Relaxed structures: Pnma GeS(100) on P4/nmm BiOF(001)

5 cells of GeS(100) on 6 of BiOF(001), with [010] along [100]; the film is strained by +3.5% and +1.5% in the plane and −1.3% along its normal. The learned potential PET-MAD placed the film on the substrate, for up to three pairs of terminations. DFT then relaxed up to 6 Å on each side of the interface, with the rest of the substrate held and the rest of the film rigid, and the same atoms of each slab alone.

The interface (36 Bi, 36 F, 50 Ge, 36 O and 50 S atoms), relaxed in r2SCAN+rVV10:
208
Lattice="3.7289 0 0 0 22.3734 0 0 0 56" pbc="T T F"
F 2.001 0.173 6.6
F 2.001 3.902 6.6
F 2.001 7.631 6.6
F 2.001 11.36 6.6
F 2.001 15.089 6.6
F 2.001 18.817 6.6
Bi 3.627 1.746 7.424
Bi 3.627 5.475 7.424
Bi 3.627 9.204 7.424
Bi 3.627 12.933 7.424
Bi 3.627 16.662 7.424
Bi 3.627 20.39 7.424
O 1.844 1.847 8.732
O 3.713 3.707 8.731
O 1.844 5.576 8.732
O 3.713 7.436 8.731
O 1.844 9.305 8.732
O 3.713 11.164 8.731
O 1.844 13.034 8.732
O 3.713 14.893 8.731
O 1.844 16.763 8.732
O 3.713 18.622 8.731
O 1.844 20.491 8.732
O 3.713 22.351 8.731
Bi 1.819 3.669 10.02
Bi 1.819 7.398 10.02
Bi 1.819 11.127 10.02
Bi 1.819 14.855 10.02
Bi 1.819 18.584 10.02
Bi 1.819 22.313 10.02
F 0.049 1.937 10.893
F 0.049 5.666 10.893
F 0.049 9.395 10.893
F 0.049 13.124 10.893
F 0.049 16.853 10.893
F 0.049 20.582 10.893
F 1.864 0 12.773
F 1.864 3.729 12.773
F 1.864 7.458 12.773
F 1.864 11.187 12.773
F 1.864 14.916 12.773
F 1.864 18.645 12.773
Bi 0 1.864 13.623
Bi 0 5.593 13.623
Bi 0 9.322 13.623
Bi 0 13.051 13.623
Bi 0 16.78 13.623
Bi 0 20.509 13.623
O 0 0 14.921
O 1.864 1.864 14.921
O 0 3.729 14.921
O 1.864 5.593 14.921
O 0 7.458 14.921
O 1.864 9.322 14.921
O 0 11.187 14.921
O 1.864 13.051 14.921
O 0 14.916 14.921
O 1.864 16.78 14.921
O 0 18.645 14.921
O 1.864 20.509 14.921
Bi 1.864 0 16.218
Bi 1.864 3.729 16.218
Bi 1.864 7.458 16.218
Bi 1.864 11.187 16.218
Bi 1.864 14.916 16.218
Bi 1.864 18.645 16.218
F 0 1.864 17.068
F 0 5.593 17.068
F 0 9.322 17.068
F 0 13.051 17.068
F 0 16.78 17.068
F 0 20.509 17.068
F 1.897 3.619 18.889
F 1.885 7.529 18.935
F 1.897 22.204 18.937
F 1.886 11.275 19.008
F 1.901 14.941 19.027
F 1.906 18.563 18.987
Bi 3.707 1.889 19.757
Bi 3.714 5.608 19.783
Bi 3.708 9.319 19.843
Bi 3.697 20.517 19.796
Bi 3.697 13.045 19.884
Bi 3.694 16.78 19.861
O 1.862 1.843 21.032
O 3.724 3.716 21.009
O 1.863 5.581 21.035
O 3.722 7.44 21.076
O 1.856 9.314 21.139
O 1.861 20.508 21.106
O 3.719 22.365 21.071
O 3.717 11.174 21.163
O 1.851 13.06 21.201
O 3.713 14.917 21.193
O 1.859 16.797 21.177
O 3.715 18.648 21.156
Bi 1.793 3.721 22.342
Bi 1.796 0.033 22.356
Bi 1.828 7.456 22.393
Bi 1.797 18.731 22.429
Bi 1.835 11.241 22.46
Bi 1.815 15.016 22.476
F 0.12 1.949 23.067
F 0.087 5.444 23.084
F 0.032 9.011 23.223
F 0.067 16.692 23.244
F 0.116 20.556 23.163
F 0.027 12.805 23.276
Ge 0.035 0.365 25.787
Ge 0.03 9.543 25.846
Ge 0.034 13.887 25.808
Ge 0.044 18.251 25.784
Ge 0.03 5.104 25.864
S 1.897 3.468 26.004
S 1.895 7.932 26.043
S 1.898 12.312 26.076
S 1.911 16.691 26.078
S 1.904 21.158 26.076
S 0.034 1.125 28.062
S 0.04 18.933 28.103
S 0.035 5.668 28.212
S 0.035 10.104 28.213
S 0.043 14.503 28.16
Ge 1.897 2.718 28.3
Ge 1.899 7.268 28.403
Ge 1.9 11.688 28.447
Ge 1.908 16.077 28.434
Ge 1.905 20.511 28.402
Ge 0.039 3.876 31.018
Ge 0.039 8.35 31.018
Ge 0.039 12.825 31.018
Ge 0.039 17.3 31.018
Ge 0.039 21.774 31.018
S 1.9 0.98 31.317
S 1.9 5.455 31.317
S 1.9 9.93 31.317
S 1.9 14.404 31.317
S 1.9 18.879 31.317
S 0.035 3.215 33.352
S 0.035 7.69 33.352
S 0.035 12.165 33.352
S 0.035 16.639 33.352
S 0.035 21.114 33.352
Ge 1.895 1.636 33.649
Ge 1.895 6.111 33.649
Ge 1.895 10.585 33.649
Ge 1.895 15.06 33.649
Ge 1.895 19.535 33.649
Ge 0.024 0.507 36.207
Ge 0.024 4.982 36.207
Ge 0.024 9.456 36.207
Ge 0.024 13.931 36.207
Ge 0.024 18.406 36.207
S 1.891 3.403 36.509
S 1.891 7.878 36.509
S 1.891 12.353 36.509
S 1.891 16.828 36.509
S 1.891 21.302 36.509
S 0.029 1.171 38.532
S 0.029 5.645 38.532
S 0.029 10.12 38.532
S 0.029 14.595 38.532
S 0.029 19.069 38.532
Ge 1.897 2.745 38.837
Ge 1.897 7.219 38.837
Ge 1.897 11.694 38.837
Ge 1.897 16.169 38.837
Ge 1.897 20.643 38.837
Ge 0.039 3.876 41.396
Ge 0.039 8.35 41.396
Ge 0.039 12.825 41.396
Ge 0.039 17.3 41.396
Ge 0.039 21.774 41.396
S 1.9 0.98 41.694
S 1.9 5.455 41.694
S 1.9 9.93 41.694
S 1.9 14.404 41.694
S 1.9 18.879 41.694
S 0.035 3.215 43.729
S 0.035 7.69 43.729
S 0.035 12.165 43.729
S 0.035 16.639 43.729
S 0.035 21.114 43.729
Ge 1.895 1.636 44.026
Ge 1.895 6.111 44.026
Ge 1.895 10.585 44.026
Ge 1.895 15.06 44.026
Ge 1.895 19.535 44.026
Ge 0.032 0.553 46.682
Ge 0.032 5.028 46.682
Ge 0.032 9.502 46.682
Ge 0.032 13.977 46.682
Ge 0.032 18.452 46.682
S 1.899 3.452 46.984
S 1.899 7.927 46.984
S 1.899 12.401 46.984
S 1.899 16.876 46.984
S 1.899 21.351 46.984
S 0.035 1.238 48.984
S 0.035 5.712 48.984
S 0.035 10.187 48.984
S 0.035 14.662 48.984
S 0.035 19.136 48.984
Ge 1.899 2.815 49.291
Ge 1.899 7.29 49.291
Ge 1.899 11.764 49.291
Ge 1.899 16.239 49.291
Ge 1.899 20.714 49.291

The strained slab of Pnma GeS(100) alone (50 Ge and 50 S atoms), relaxed in r2SCAN+rVV10:
100
Lattice="3.7289 0 0 0 22.3734 0 0 0 38.4" pbc="T T F"
Ge 0.046 0.49 7.458
Ge 0.046 4.966 7.457
Ge 0.048 9.44 7.457
Ge 0.048 13.915 7.458
Ge 0.047 18.389 7.458
S 1.91 3.384 7.74
S 1.913 7.859 7.74
S 1.913 12.334 7.741
S 1.912 16.808 7.74
S 1.91 21.282 7.74
S 0.048 1.13 9.767
S 0.047 5.605 9.767
S 0.047 10.08 9.767
S 0.047 14.554 9.768
S 0.047 19.029 9.768
Ge 1.912 2.714 10.059
Ge 1.912 7.189 10.059
Ge 1.912 11.664 10.06
Ge 1.912 16.139 10.06
Ge 1.912 20.612 10.059
Ge 0.052 3.806 12.698
Ge 0.052 8.281 12.698
Ge 0.052 12.756 12.698
Ge 0.052 17.23 12.698
Ge 0.052 21.705 12.698
S 1.914 0.911 12.997
S 1.914 5.386 12.997
S 1.914 9.86 12.997
S 1.914 14.335 12.997
S 1.914 18.81 12.997
S 0.048 3.146 15.031
S 0.048 7.621 15.031
S 0.048 12.095 15.031
S 0.048 16.57 15.031
S 0.048 21.045 15.031
Ge 1.909 1.567 15.329
Ge 1.909 6.042 15.329
Ge 1.909 10.516 15.329
Ge 1.909 14.991 15.329
Ge 1.909 19.465 15.329
Ge 0.038 0.438 17.887
Ge 0.038 4.912 17.887
Ge 0.038 9.387 17.887
Ge 0.038 13.862 17.887
Ge 0.038 18.337 17.887
S 1.905 3.334 18.189
S 1.905 7.809 18.189
S 1.905 12.284 18.189
S 1.905 16.758 18.189
S 1.905 21.233 18.189
S 0.043 1.101 20.212
S 0.043 5.576 20.212
S 0.043 10.051 20.212
S 0.043 14.525 20.212
S 0.043 19 20.212
Ge 1.911 2.675 20.517
Ge 1.911 7.15 20.517
Ge 1.911 11.625 20.517
Ge 1.911 16.099 20.517
Ge 1.911 20.574 20.517
Ge 0.052 3.806 23.075
Ge 0.052 8.281 23.075
Ge 0.052 12.756 23.075
Ge 0.052 17.23 23.075
Ge 0.052 21.705 23.075
S 1.914 0.911 23.374
S 1.914 5.386 23.374
S 1.914 9.86 23.374
S 1.914 14.335 23.374
S 1.914 18.81 23.374
S 0.048 3.146 25.409
S 0.048 7.621 25.409
S 0.048 12.095 25.409
S 0.048 16.57 25.409
S 0.048 21.045 25.409
Ge 1.909 1.567 25.706
Ge 1.909 6.042 25.706
Ge 1.909 10.516 25.706
Ge 1.909 14.991 25.706
Ge 1.909 19.465 25.706
Ge 0.045 0.484 28.362
Ge 0.045 4.958 28.362
Ge 0.045 9.433 28.362
Ge 0.045 13.908 28.362
Ge 0.045 18.383 28.362
S 1.913 3.383 28.664
S 1.913 7.857 28.664
S 1.913 12.332 28.664
S 1.913 16.807 28.664
S 1.913 21.282 28.664
S 0.049 1.168 30.664
S 0.049 5.643 30.664
S 0.049 10.118 30.664
S 0.049 14.592 30.664
S 0.049 19.067 30.664
Ge 1.913 2.746 30.97
Ge 1.913 7.22 30.97
Ge 1.913 11.695 30.97
Ge 1.913 16.17 30.97
Ge 1.913 20.644 30.97
